Relaxed structures from a DFT study of F on O's site next to interstitial F in InGaZnO4 (P2/m)

They can include metastable forms and reference structures, such as a clean host or a free molecule. Learned potentials proposed many of the starting structures, and made any amorphous part.

A periodic cell (F2Ga24In24O95Zn24), relaxed in DD-r2SCAN (24.7% exact exchange):
169
Lattice="-9.4467 3.2725 -8.5453 -1.9887 -9.8174 8.5453 -7.7065 6.545 8.5453" pbc="T T T"
O -11.394 4.9 -5.368
O -8.563 3.234 -5.254
In -10.438 -0.006 -4.269
In -7.581 1.625 -4.257
In -10.439 3.26 -4.247
O -6.594 -0.003 -3.276
O -12.335 3.264 -3.264
O -9.508 -1.653 -3.157
O -9.49 1.613 -3.139
Zn -12.371 0.006 -1.314
Zn -6.646 -0.012 -1.298
Zn -6.645 3.249 -1.316
Zn -12.379 3.255 -1.296
Zn -12.374 6.526 -1.298
Ga -9.504 -1.647 -1.224
Ga -9.495 1.6 -1.216
Ga -3.777 1.688 -1.239
Ga -9.482 4.825 -1.238
Ga -15.257 8.177 -1.224
O -10.476 -3.246 -1.011
O -10.413 -0.018 -1.027
O -4.678 0.074 -1.034
O -10.409 3.227 -1.022
O -7.674 -1.64 -0.928
O -13.391 1.627 -0.915
O -7.664 1.627 -0.921
O -13.391 4.893 -0.916
O -9.487 -1.638 0.925
O -9.48 1.612 0.93
O -3.766 1.671 0.927
O -15.211 4.911 0.914
O -9.476 4.877 0.925
O -15.212 8.182 0.91
O -9.548 -4.912 1.049
O -6.749 -3.278 1.002
O -3.738 -1.561 1.014
O -12.47 0.001 1.046
O -6.742 -0.004 1.023
O -1.04 0.031 1.049
O -12.474 3.263 1.038
O -6.742 3.252 1.037
O -12.47 6.54 1.009
O -12.495 -3.256 1.064
Ga -7.7 -4.904 1.172
Zn -4.764 -3.218 1.24
Ga -7.65 -1.642 1.202
Ga -13.377 1.629 1.247
Ga -7.65 1.623 1.238
Ga -13.378 4.901 1.22
Zn -10.521 -6.554 1.318
Zn -10.527 -3.263 1.3
Ga -13.378 -1.623 1.26
Ga -1.926 -1.604 1.256
Zn -10.509 -0.012 1.323
Zn -4.78 0.04 1.322
Zn -10.504 3.248 1.304
Zn -16.225 6.547 1.315
O -7.628 -4.927 3.119
O -7.651 -1.633 3.14
O -13.378 4.91 3.149
O -13.373 8.188 3.136
O -4.813 -3.267 3.234
O -13.369 -1.619 3.193
O -1.911 -1.634 3.185
O -13.37 1.627 3.182
O -7.66 1.628 3.169
O -7.653 4.891 3.155
O -10.534 6.567 3.235
O -10.548 -3.272 3.275
O -10.555 -0.002 3.304
O -4.837 0.021 3.296
O -16.253 3.274 3.268
O -10.545 3.268 3.271
O -4.826 3.276 3.299
O -16.251 6.532 3.285
In -9.561 -4.926 4.205
In -3.852 -4.897 4.239
In -6.698 -3.279 4.221
In -3.851 -1.634 4.244
In -9.566 4.919 4.234
In -12.426 6.564 4.235
In -6.708 -6.537 4.258
In -12.432 -3.295 4.26
In -9.557 -1.651 4.252
In -15.288 -1.64 4.292
In -12.421 0 4.33
In -6.719 -0.004 4.291
In -15.285 1.642 4.281
In -9.573 1.64 4.289
In -3.859 1.634 4.298
In -12.43 3.289 4.275
In -6.715 3.269 4.288
In -15.287 4.902 4.294
O -2.888 -6.533 5.24
O -8.58 -3.306 5.228
O -8.592 -6.544 5.258
O -14.313 -3.278 5.285
O -2.888 -3.274 5.257
O -14.317 -0.012 5.313
O -8.615 -0.013 5.282
O -17.26 1.644 5.348
O -14.315 3.268 5.29
O -8.608 3.29 5.265
O -11.459 4.969 5.339
O -5.762 -8.161 5.369
O -11.466 -4.936 5.388
O -5.756 -4.903 5.367
O -11.463 -1.719 5.391
O -5.77 -1.649 5.378
O -5.779 1.638 5.406
O -11.483 1.684 5.405
Zn -2.964 -6.512 7.212
Zn -8.555 -3.368 7.188
Zn -14.654 0.054 7.232
Zn -8.633 3.323 7.237
Zn -8.653 6.583 7.217
Ga -5.752 -4.9 7.298
Ga -11.299 -1.898 7.276
Ga -5.767 -1.633 7.307
Zn -8.667 0.008 7.257
Ga -5.78 1.63 7.332
Ga -17.359 1.664 7.254
Ga -11.466 1.827 7.323
Zn -14.323 3.237 7.279
Ga -11.431 5.055 7.258
F -11.665 -0.127 7.359
O -6.673 -6.512 7.501
O -12.382 -3.366 7.515
O -6.64 -3.279 7.522
O -18.148 0.001 7.521
O -6.678 -0.008 7.514
F -13.288 1.386 7.54
O -6.683 3.268 7.515
O -12.3 3.508 7.54
O -3.941 -8.153 7.612
O -9.644 -4.932 7.631
O -3.941 -4.891 7.626
O -15.409 -1.669 7.606
O -9.513 -1.748 7.634
O -9.622 1.698 7.625
O -9.632 4.964 7.627
O -15.614 1.709 7.654
O -11.474 -1.646 9.381
O -11.476 1.638 9.415
O -5.753 -4.905 9.49
O -5.757 -1.635 9.48
O -14.457 -0.014 9.496
O -8.751 0.002 9.541
O -8.726 -3.305 9.63
O -8.74 3.305 9.587
Ga -9.628 -1.656 9.743
Ga -9.64 1.656 9.734
Ga -3.933 -8.165 9.794
Ga -9.633 -4.932 9.771
Zn -12.483 -3.29 9.82
Ga -15.367 -1.642 9.762
Zn -12.489 0.01 9.843
Zn -6.779 -0.002 9.838
Zn -6.772 -6.528 9.871
Zn -6.764 -3.273 9.858
O -9.66 -1.627 11.662
O -9.644 1.644 11.669
O -6.793 -3.268 11.839
O -12.529 0.004 11.788
In -8.709 -3.274 12.772
In -11.561 -1.627 12.798
In -8.712 0.01 12.77
O -10.59 -3.258 13.787
O -7.773 -4.893 13.938

A periodic cell (F2Ga24In24O95Zn24), relaxed in r2SCAN:
169
Lattice="-9.5138 3.2959 -8.5977 -2.0024 -9.8877 8.5977 -7.7605 6.5918 8.5977" pbc="T T T"
O -11.476 4.934 -5.403
O -8.623 3.257 -5.293
In -10.512 -0.006 -4.296
In -7.634 1.637 -4.285
In -10.513 3.283 -4.271
O -6.641 -0.002 -3.29
O -12.422 3.287 -3.275
O -9.575 -1.665 -3.173
O -9.556 1.624 -3.155
Zn -12.459 0.005 -1.319
Zn -6.694 -0.011 -1.305
Zn -12.467 3.277 -1.299
Zn -6.692 3.272 -1.321
Zn -12.462 6.571 -1.302
Ga -9.573 -1.657 -1.228
Ga -9.563 1.611 -1.22
Ga -3.805 1.7 -1.242
Ga -9.549 4.859 -1.24
Ga -15.366 8.235 -1.229
O -10.556 -3.268 -1.011
O -10.493 -0.018 -1.028
O -4.718 0.076 -1.037
O -10.489 3.25 -1.022
O -7.725 -1.649 -0.931
O -13.483 1.638 -0.917
O -7.715 1.64 -0.923
O -13.483 4.927 -0.918
O -9.557 -1.65 0.928
O -9.55 1.622 0.933
O -3.796 1.684 0.93
O -15.323 4.945 0.918
O -9.544 4.911 0.927
O -15.321 8.241 0.915
O -9.621 -4.948 1.043
O -6.791 -3.302 1.001
O -3.766 -1.568 1.016
O -12.553 0.001 1.047
O -6.783 -0.004 1.024
O -12.557 3.285 1.039
O -6.783 3.275 1.039
O -12.552 6.586 1.008
O -12.578 -3.28 1.068
O -1.042 0.032 1.052
Ga -7.754 -4.938 1.176
Zn -4.796 -3.238 1.245
Ga -7.702 -1.654 1.207
Ga -7.702 1.634 1.242
Ga -13.471 4.935 1.223
Zn -10.595 -6.601 1.324
Zn -10.601 -3.286 1.306
Ga -13.472 -1.635 1.265
Ga -1.939 -1.614 1.261
Zn -10.583 -0.013 1.329
Zn -4.813 0.042 1.329
Ga -13.471 1.64 1.253
Zn -10.577 3.27 1.309
Zn -16.34 6.594 1.318
O -7.684 -4.963 3.132
O -4.846 -3.29 3.246
O -13.464 -1.631 3.21
O -7.705 -1.645 3.157
O -1.926 -1.645 3.203
O -13.466 1.638 3.2
O -7.713 1.639 3.185
O -13.473 4.947 3.164
O -7.707 4.926 3.172
O -10.608 6.613 3.247
O -13.466 8.248 3.151
O -10.621 -3.297 3.287
O -10.63 -0.003 3.318
O -4.871 0.021 3.311
O -16.368 3.296 3.282
O -10.618 3.292 3.283
O -4.859 3.299 3.313
O -16.366 6.579 3.297
In -9.629 -4.962 4.234
In -6.745 -3.302 4.246
In -6.755 -6.584 4.285
In -3.879 -4.932 4.264
In -12.52 -3.319 4.285
In -15.395 -1.652 4.319
In -9.625 -1.664 4.278
In -3.879 -1.645 4.273
In -6.767 -0.005 4.319
In -3.886 1.646 4.326
In -15.394 1.654 4.313
In -9.64 1.652 4.313
In -12.518 3.313 4.299
In -6.762 3.292 4.314
In -15.395 4.938 4.318
In -9.634 4.954 4.261
In -12.513 6.611 4.262
In -12.508 0 4.36
O -8.652 -6.592 5.297
O -2.91 -6.58 5.278
O -14.414 -3.302 5.325
O -8.64 -3.331 5.267
O -2.909 -3.298 5.297
O -8.676 -0.014 5.322
O -14.415 3.294 5.328
O -8.669 3.313 5.304
O -5.801 -8.219 5.404
O -11.545 -4.972 5.424
O -5.796 -4.938 5.402
O -11.544 -1.734 5.425
O -5.81 -1.662 5.415
O -14.419 -0.015 5.352
O -5.82 1.649 5.443
O -17.382 1.655 5.388
O -11.56 1.699 5.438
O -11.539 5.005 5.376
Zn -8.616 -3.393 7.235
Zn -2.987 -6.559 7.258
Ga -5.794 -4.936 7.347
Ga -11.379 -1.914 7.324
Zn -8.729 0.009 7.304
Zn -14.762 0.051 7.281
Ga -17.484 1.676 7.311
Zn -14.425 3.266 7.324
Zn -8.694 3.348 7.284
Ga -11.512 5.093 7.31
Zn -8.715 6.631 7.263
Ga -5.809 -1.645 7.357
F -11.743 -0.127 7.403
Ga -5.823 1.641 7.381
Ga -11.546 1.844 7.368
O -6.725 -6.559 7.552
O -12.475 -3.391 7.567
O -6.692 -3.303 7.574
O -18.284 0 7.574
O -6.731 -0.009 7.566
F -13.384 1.399 7.562
O -6.735 3.292 7.569
O -12.392 3.536 7.593
O -3.966 -8.211 7.663
O -9.707 -4.967 7.681
O -3.965 -4.926 7.677
O -9.576 -1.761 7.682
O -15.515 -1.684 7.656
O -15.72 1.723 7.699
O -9.686 1.711 7.673
O -9.696 4.999 7.677
O -11.558 -1.658 9.437
O -5.796 -4.941 9.545
O -5.801 -1.648 9.534
O -14.55 -0.013 9.544
O -11.563 1.65 9.467
O -8.808 0.002 9.592
O -8.797 3.33 9.642
O -8.781 -3.329 9.687
Ga -9.699 -4.967 9.829
Ga -15.472 -1.654 9.817
Ga -9.694 -1.669 9.801
Ga -9.708 1.668 9.79
Ga -3.959 -8.223 9.85
Zn -6.819 -6.575 9.93
Zn -12.569 -3.315 9.878
Zn -6.81 -3.297 9.917
Zn -12.574 0.008 9.9
Zn -6.827 -0.003 9.896
O -9.728 -1.639 11.732
O -9.713 1.656 11.737
O -6.84 -3.291 11.906
O -12.617 0.004 11.854
In -8.769 -3.297 12.853
In -11.642 -1.639 12.875
In -8.773 0.009 12.851
O -10.666 -3.281 13.878
O -7.828 -4.928 14.028

A periodic cell (F2Ga24In24O95Zn24, charge +2, net moment 2 μB), relaxed in HSEsol:
169
Lattice="-9.4319 3.2695 -8.5301 -1.9852 -9.8084 8.5301 -7.6937 6.5389 8.5301" pbc="T T T"
O -8.575 3.291 -5.331
O -11.387 4.942 -5.284
In -7.568 1.627 -4.372
In -10.416 0.005 -4.241
In -10.416 3.256 -4.236
O -6.626 0.011 -3.307
O -12.305 3.244 -3.278
O -9.455 1.628 -3.191
O -9.472 -1.635 -3.141
Zn -6.67 3.262 -1.362
Ga -15.147 8.163 -1.375
Zn -12.342 0.035 -1.309
Zn -6.666 0.001 -1.334
Zn -12.337 3.26 -1.299
Zn -12.335 6.536 -1.269
Ga -9.475 -1.626 -1.209
Ga -9.477 1.631 -1.238
Ga -3.859 1.644 -1.208
Ga -9.478 4.889 -1.226
O -10.387 0.006 -1.055
O -10.383 3.257 -1.065
O -10.373 -3.276 -1.028
O -4.709 -0.002 -1.031
O -7.643 -1.634 -0.913
O -13.363 1.647 -0.913
O -7.649 1.635 -0.925
O -13.346 4.898 -0.919
O -1.235 0.345 0.777
O -3.781 1.697 0.847
O -9.466 -4.877 0.908
O -9.473 -1.621 0.905
O -3.778 -1.613 0.896
O -9.475 1.632 0.901
O -15.162 4.863 0.917
O -9.473 4.873 0.897
O -6.726 -3.262 1.031
O -12.476 -3.216 0.965
O -12.43 0.025 1.023
O -6.731 0.004 1.025
O -12.424 3.265 1.031
O -6.748 3.251 1.044
O -12.371 6.495 1.012
Ga -1.933 -1.565 1.134
F -17.185 8.158 1.123
Ga -7.623 -4.896 1.219
Ga -13.356 -1.572 1.222
Ga -7.632 -1.629 1.213
Ga -13.346 1.647 1.225
Ga -7.648 1.621 1.213
Ga -13.327 4.886 1.235
F -14.939 8.153 1.201
Zn -10.613 -6.399 1.254
Zn -4.759 -3.277 1.288
Zn -10.486 -3.24 1.305
Zn -10.477 0.012 1.313
Zn -4.784 0.025 1.299
Zn -10.476 3.249 1.32
Zn -16.299 6.387 1.256
O -7.636 -4.913 3.137
O -13.335 -1.642 3.146
O -7.645 -1.625 3.144
O -1.925 -1.628 3.054
O -7.653 4.895 3.132
O -13.347 1.634 3.16
O -7.655 1.617 3.152
O -13.34 4.904 3.157
O -16.267 6.496 3.207
O -13.257 8.161 3.166
O -10.555 -3.265 3.258
O -4.798 -3.29 3.253
O -10.519 0.009 3.277
O -4.808 0.039 3.265
O -4.79 3.249 3.254
O -16.259 3.251 3.289
O -10.514 3.263 3.29
O -10.509 6.533 3.301
In -9.559 -4.903 4.224
In -6.701 -3.261 4.234
In -15.241 -1.635 4.21
In -3.844 -1.629 4.207
In -6.701 3.254 4.188
In -6.693 -6.531 4.283
In -3.866 -4.901 4.348
In -9.552 -1.634 4.251
In -12.404 0.004 4.27
In -6.702 -0.001 4.267
In -15.255 1.626 4.272
In -9.55 1.632 4.292
In -12.406 3.265 4.271
In -15.265 4.892 4.253
In -9.543 4.893 4.272
In -12.397 6.523 4.306
In -12.398 -3.249 4.354
In -3.869 1.641 4.357
O -8.615 -6.56 5.203
O -8.589 -3.277 5.231
O -2.87 -3.235 5.246
O -2.889 -6.56 5.327
O -14.313 -3.238 5.296
O -14.299 -0.019 5.264
O -8.586 -0.006 5.283
O -14.293 3.266 5.266
O -8.544 3.278 5.269
O -5.751 -8.168 5.408
O -11.449 -4.918 5.372
O -5.779 -4.887 5.382
O -11.45 -1.62 5.382
O -5.75 -1.632 5.357
O -17.175 1.579 5.416
O -11.467 1.634 5.4
O -5.784 1.66 5.404
O -11.454 4.894 5.406
Zn -8.627 -3.287 7.191
Zn -8.599 -0.057 7.246
Zn -14.328 -0.015 7.225
Zn -14.337 3.27 7.233
Zn -8.569 3.299 7.206
Zn -8.558 6.484 7.201
Zn -2.889 -6.475 7.286
Ga -5.777 -4.882 7.309
Ga -11.462 -1.649 7.308
Ga -5.753 -1.63 7.288
Ga -17.154 1.622 7.336
Ga -11.513 1.625 7.323
Ga -5.745 1.629 7.329
Ga -11.481 4.903 7.325
O -3.93 -8.194 7.4
O -6.702 -6.51 7.477
O -12.359 -3.281 7.471
O -6.678 -3.25 7.506
O -12.374 -0.025 7.493
O -6.661 0 7.509
O -9.619 1.641 7.455
O -12.378 3.263 7.536
O -9.627 -4.914 7.612
O -3.94 -4.862 7.587
O -9.634 -1.666 7.619
O -18.018 -0.07 7.619
O -15.323 1.621 7.634
O -6.601 3.319 7.614
O -9.625 4.9 7.648
O -15.372 -1.639 7.696
O -8.902 2.903 9.297
O -5.751 -4.897 9.436
O -5.742 -1.634 9.449
O -11.466 1.578 9.412
O -11.462 -1.662 9.455
O -8.737 -0.07 9.534
O -8.718 -3.302 9.581
O -14.373 0.02 9.556
Ga -9.627 -4.93 9.727
Zn -6.804 -6.499 9.816
Zn -6.76 -3.256 9.806
Ga -9.631 -1.698 9.758
Ga -15.106 -1.648 9.795
Zn -12.415 -3.314 9.868
Zn -12.45 -0.033 9.873
Zn -6.764 -0.033 9.853
Ga -4.029 -7.977 9.957
Ga -9.723 1.424 9.951
O -9.634 -1.62 11.697
O -6.785 -3.263 11.779
O -12.482 0.001 11.834
O -9.641 1.59 11.781
In -8.68 -3.274 12.721
In -11.531 -1.645 12.824
In -8.674 -0.033 12.899
O -7.736 -4.914 13.842
O -10.525 -3.294 13.796

A periodic cell (F2Ga24In24O95Zn24, charge +1, net moment 1 μB), relaxed in HSEsol:
169
Lattice="-9.4319 3.2695 -8.5301 -1.9852 -9.8084 8.5301 -7.6937 6.5389 8.5301" pbc="T T T"
O -8.563 3.312 -5.309
O -11.386 4.953 -5.289
In -10.423 -0.001 -4.286
In -7.563 1.638 -4.34
In -10.416 3.266 -4.227
O -6.611 0.017 -3.281
O -12.309 3.265 -3.264
O -9.462 1.63 -3.183
O -9.48 -1.627 -3.147
Ga -15.171 8.163 -1.354
Zn -12.344 0.039 -1.32
Zn -6.644 0.004 -1.311
Zn -12.343 3.275 -1.288
Zn -6.657 3.264 -1.336
Zn -12.342 6.543 -1.266
Ga -9.477 -1.619 -1.22
Ga -9.477 1.636 -1.239
Ga -3.817 1.642 -1.187
Ga -9.479 4.896 -1.219
O -10.385 3.263 -1.059
O -10.376 -3.265 -1.016
O -10.39 0.012 -1.041
O -4.684 -0.004 -0.998
O -7.643 -1.631 -0.914
O -7.648 1.636 -0.92
O -13.366 1.654 -0.914
O -13.36 4.91 -0.906
O -1.193 0.43 0.745
O -9.448 -4.844 0.914
O -9.468 -1.605 0.909
O -3.76 -1.635 0.921
O -9.472 1.645 0.904
O -3.796 1.71 0.882
O -15.175 4.891 0.931
O -9.475 4.881 0.904
O -6.722 -3.258 1.022
O -12.469 -3.175 0.991
O -12.433 0.045 1.029
O -6.721 0.009 1.029
O -12.428 3.28 1.034
O -6.751 3.26 1.04
O -12.366 6.502 1.023
F -17.162 8.292 1.144
Ga -7.612 -4.89 1.225
Ga -1.91 -1.761 1.177
Ga -7.628 -1.624 1.209
Ga -13.36 -1.548 1.222
Ga -7.645 1.625 1.222
Ga -13.354 1.662 1.225
Ga -13.34 4.901 1.242
F -14.93 8.14 1.202
Zn -10.587 -6.336 1.272
Zn -4.764 -3.285 1.292
Zn -10.487 -3.218 1.299
Zn -10.477 0.025 1.308
Zn -4.757 0.013 1.302
Zn -10.478 3.257 1.333
Zn -16.329 6.431 1.286
O -7.629 -4.911 3.144
O -7.636 -1.634 3.135
O -1.925 -1.596 3.094
O -13.348 -1.63 3.151
O -13.366 1.646 3.153
O -7.657 1.627 3.156
O -13.339 4.915 3.165
O -7.66 4.89 3.152
O -16.235 6.523 3.241
O -13.257 8.167 3.18
O -10.553 -3.264 3.258
O -4.802 -3.275 3.262
O -10.525 0.013 3.271
O -4.806 0.041 3.271
O -16.247 3.266 3.288
O -10.511 3.268 3.299
O -4.808 3.26 3.27
O -10.502 6.529 3.322
In -9.553 -4.894 4.238
In -6.695 -3.259 4.245
In -15.253 -1.628 4.221
In -9.552 -1.633 4.235
In -3.842 -1.621 4.226
In -6.716 3.254 4.227
In -6.688 -6.53 4.302
In -3.85 -4.903 4.306
In -12.415 0.009 4.261
In -6.7 0.001 4.258
In -15.264 1.638 4.276
In -9.561 1.626 4.318
In -12.412 3.272 4.272
In -15.264 4.905 4.27
In -9.544 4.885 4.312
In -12.392 6.528 4.321
In -12.401 -3.241 4.351
In -3.872 1.65 4.354
O -8.608 -6.549 5.225
O -8.586 -3.272 5.235
O -2.865 -3.238 5.241
O -8.574 -0.028 5.248
O -2.882 -6.545 5.318
O -14.315 -3.232 5.298
O -14.311 -0.01 5.264
O -14.298 3.276 5.271
O -8.561 3.258 5.308
O -5.755 -8.172 5.424
O -11.452 -4.907 5.379
O -5.765 -4.883 5.382
O -11.45 -1.617 5.377
O -5.751 -1.624 5.365
O -17.183 1.603 5.404
O -11.505 1.634 5.365
O -5.783 1.662 5.413
O -11.455 4.896 5.422
Zn -8.628 -3.285 7.197
Zn -8.63 -0.052 7.216
Zn -14.337 -0.017 7.228
Zn -14.322 3.271 7.239
Zn -8.572 6.483 7.234
Zn -2.9 -6.487 7.278
Ga -5.771 -4.878 7.307
Ga -11.466 -1.647 7.308
Ga -5.763 -1.617 7.296
Ga -17.154 1.637 7.322
Ga -11.492 1.6 7.294
Ga -5.764 1.644 7.345
Zn -8.647 3.185 7.285
Ga -11.463 4.893 7.348
O -3.914 -8.185 7.47
O -6.685 -6.511 7.483
O -12.365 -3.278 7.471
O -6.679 -3.247 7.505
O -12.39 -0.035 7.488
O -6.675 0.011 7.511
O -9.674 1.542 7.51
O -12.365 3.252 7.525
O -9.629 -4.912 7.616
O -3.938 -4.855 7.598
O -9.64 -1.678 7.627
O -18.008 -0.047 7.613
O -15.324 1.626 7.628
O -6.634 3.321 7.622
O -15.384 -1.64 7.696
O -9.613 4.876 7.672
O -5.757 -4.884 9.445
O -5.751 -1.623 9.443
O -11.497 1.584 9.439
O -11.466 -1.663 9.459
O -8.865 3.029 9.513
O -8.724 -3.299 9.592
O -8.728 -0.071 9.567
O -14.375 0.022 9.558
Ga -9.632 -4.924 9.746
Zn -6.809 -6.486 9.832
Zn -6.768 -3.245 9.812
Ga -9.634 -1.685 9.763
Ga -15.104 -1.645 9.809
Zn -6.771 -0.012 9.849
Ga -9.706 1.476 9.822
Ga -4.036 -7.935 9.946
Zn -12.412 -3.308 9.893
Zn -12.445 -0.031 9.882
O -9.647 -1.637 11.705
O -9.654 1.582 11.735
O -6.796 -3.257 11.785
O -12.493 -0.015 11.843
In -8.688 -3.27 12.74
In -8.688 -0.014 12.847
In -11.532 -1.645 12.858
O -10.528 -3.297 13.824
O -7.744 -4.91 13.858

A periodic cell (F2Ga24In24O95Zn24), relaxed in HSEsol:
169
Lattice="-9.4319 3.2695 -8.5301 -1.9852 -9.8084 8.5301 -7.6937 6.5389 8.5301" pbc="T T T"
O -11.378 4.894 -5.358
O -8.548 3.233 -5.246
In -10.422 -0.006 -4.262
In -7.569 1.624 -4.251
In -10.423 3.257 -4.24
O -6.585 -0.002 -3.269
O -12.316 3.261 -3.257
O -9.491 -1.65 -3.152
O -9.475 1.612 -3.136
Zn -12.352 0.005 -1.312
Zn -6.638 -0.011 -1.297
Zn -6.635 3.246 -1.313
Zn -12.36 3.253 -1.293
Zn -12.355 6.52 -1.297
Ga -9.49 -1.644 -1.22
Ga -9.481 1.599 -1.213
Ga -3.773 1.685 -1.234
Ga -9.468 4.821 -1.232
Ga -15.233 8.169 -1.221
O -10.465 -3.24 -1.008
O -10.401 -0.017 -1.024
O -4.678 0.074 -1.032
O -10.398 3.225 -1.018
O -7.657 -1.638 -0.921
O -13.365 1.626 -0.909
O -7.649 1.627 -0.914
O -13.366 4.889 -0.91
O -9.476 -1.636 0.919
O -9.47 1.612 0.925
O -3.765 1.669 0.921
O -15.191 4.906 0.91
O -9.464 4.874 0.918
O -15.191 8.175 0.906
O -9.538 -4.908 1.023
O -6.733 -3.276 1
O -3.737 -1.56 0.997
O -12.445 0.001 1.043
O -6.727 -0.004 1.021
O -1.034 0.03 1.047
O -12.449 3.26 1.035
O -6.727 3.25 1.034
O -12.445 6.535 1.005
O -12.47 -3.254 1.062
Ga -7.685 -4.9 1.168
Zn -4.756 -3.218 1.238
Ga -7.636 -1.641 1.199
Ga -13.355 1.628 1.243
Ga -7.637 1.622 1.234
Ga -13.355 4.897 1.216
Zn -10.503 -6.548 1.316
Zn -10.509 -3.259 1.298
Ga -13.356 -1.622 1.254
Ga -1.923 -1.603 1.251
Zn -10.491 -0.011 1.321
Zn -4.772 0.039 1.321
Zn -10.486 3.246 1.302
Zn -16.197 6.541 1.312
O -7.622 -4.922 3.113
O -7.639 -1.632 3.136
O -13.357 4.907 3.145
O -13.351 8.18 3.133
O -4.804 -3.263 3.227
O -13.349 -1.618 3.187
O -1.913 -1.632 3.18
O -13.35 1.626 3.177
O -7.648 1.627 3.164
O -7.642 4.888 3.152
O -10.517 6.56 3.229
O -10.529 -3.272 3.267
O -10.537 -0.003 3.296
O -4.828 0.019 3.289
O -16.227 3.27 3.263
O -10.527 3.266 3.264
O -4.817 3.272 3.291
O -16.225 6.526 3.278
In -9.547 -4.922 4.205
In -3.846 -4.892 4.231
In -12.413 -3.293 4.249
In -6.688 -3.276 4.212
In -9.542 -1.65 4.243
In -3.846 -1.632 4.241
In -9.552 4.914 4.229
In -12.406 6.557 4.231
In -6.698 -6.531 4.251
In -15.263 -1.639 4.282
In -12.4 0 4.32
In -6.709 -0.005 4.284
In -15.262 1.641 4.277
In -9.557 1.639 4.28
In -3.853 1.633 4.29
In -12.41 3.287 4.266
In -6.704 3.266 4.279
In -15.262 4.898 4.285
O -2.886 -6.527 5.232
O -8.567 -3.303 5.22
O -2.884 -3.272 5.25
O -8.579 -6.54 5.25
O -14.291 -3.275 5.275
O -14.294 -0.013 5.302
O -8.602 -0.013 5.273
O -17.231 1.642 5.343
O -14.292 3.267 5.28
O -8.594 3.287 5.256
O -11.44 4.963 5.333
O -5.752 -8.153 5.359
O -11.447 -4.932 5.377
O -5.747 -4.899 5.356
O -11.445 -1.72 5.376
O -5.76 -1.648 5.368
O -5.769 1.636 5.394
O -11.463 1.684 5.39
Zn -2.961 -6.507 7.198
Zn -8.542 -3.365 7.175
Zn -8.654 0.008 7.243
Zn -14.637 0.053 7.214
Zn -8.617 3.32 7.223
Zn -8.64 6.576 7.203
Ga -5.744 -4.896 7.288
Ga -11.279 -1.899 7.262
Ga -5.759 -1.632 7.298
F -11.621 -0.122 7.334
Ga -5.772 1.628 7.32
Ga -17.332 1.663 7.256
Ga -11.444 1.827 7.308
Zn -14.299 3.236 7.263
Ga -11.415 5.049 7.256
O -6.667 -6.507 7.49
O -12.367 -3.363 7.502
O -6.633 -3.277 7.51
O -18.125 -0.001 7.509
O -6.672 -0.008 7.501
F -13.261 1.37 7.533
O -6.675 3.265 7.505
O -12.289 3.5 7.526
O -3.931 -8.146 7.605
O -9.623 -4.927 7.621
O -3.93 -4.887 7.619
O -15.379 -1.668 7.598
O -9.491 -1.748 7.624
O -15.578 1.71 7.637
O -9.599 1.698 7.615
O -9.612 4.957 7.618
O -11.461 -1.641 9.359
O -11.459 1.637 9.398
O -5.748 -4.901 9.468
O -5.752 -1.634 9.457
O -14.429 -0.014 9.48
O -8.732 0.001 9.523
O -8.708 -3.301 9.615
O -8.72 3.302 9.572
Ga -9.612 -1.654 9.726
Ga -15.34 -1.64 9.744
Ga -9.621 1.654 9.717
Ga -3.925 -8.158 9.773
Ga -9.617 -4.926 9.754
Zn -12.462 -3.285 9.804
Zn -6.753 -3.27 9.842
Zn -12.468 0.011 9.826
Zn -6.768 -0.002 9.822
Zn -6.76 -6.523 9.853
O -9.645 -1.625 11.645
O -9.628 1.642 11.652
O -6.782 -3.264 11.817
O -12.509 0.004 11.767
In -8.694 -3.27 12.753
In -11.543 -1.625 12.775
In -8.697 0.009 12.753
O -10.575 -3.255 13.764
O -7.759 -4.889 13.912
